Relaxed crystal structures

RuB2 (P63/mmc), relaxed in HSE06+D3:
{"group": "P6_3/mmc", "cell": {"a": 2.873, "c": 7.151}, "sites": [["Ru", "2c", "1/3", "2/3", 0.25], ["B", "4f", "1/3", "2/3", 0.555]]}

CrS2 (P63/mmc), no spin, relaxed in HSE06+D3:
{"group": "P6_3/mmc", "cell": {"a": 2.959, "c": 11.741}, "sites": [["Cr", "2c", "1/3", "2/3", 0.25], ["S", "4f", "1/3", "2/3", 0.6266]]}

XeF2 (P63/mmc), relaxed in HSE06+D3:
{"group": "P6_3/mmc", "cell": {"a": 5.04, "c": 7.167}, "sites": [["Xe", "2c", "1/3", "2/3", 0.25], ["F", "4f", "1/3", "2/3", 0.5273]]}

XeF2 (I4/mmm), no spin, relaxed in HSE06+D3:
{"group": "I4/mmm", "cell": {"a": 4.3, "c": 7.069}, "sites": [["Xe", "2a", 0, 0, 0], ["F", "4e", 0, 0, 0.2812]]}

RnF2 (P63/mmc), relaxed in HSE06+D3:
{"group": "P6_3/mmc", "cell": {"a": 4.955, "c": 7.4}, "sites": [["Rn", "2c", "1/3", "2/3", 0.25], ["F", "4f", "1/3", "2/3", 0.5305]]}
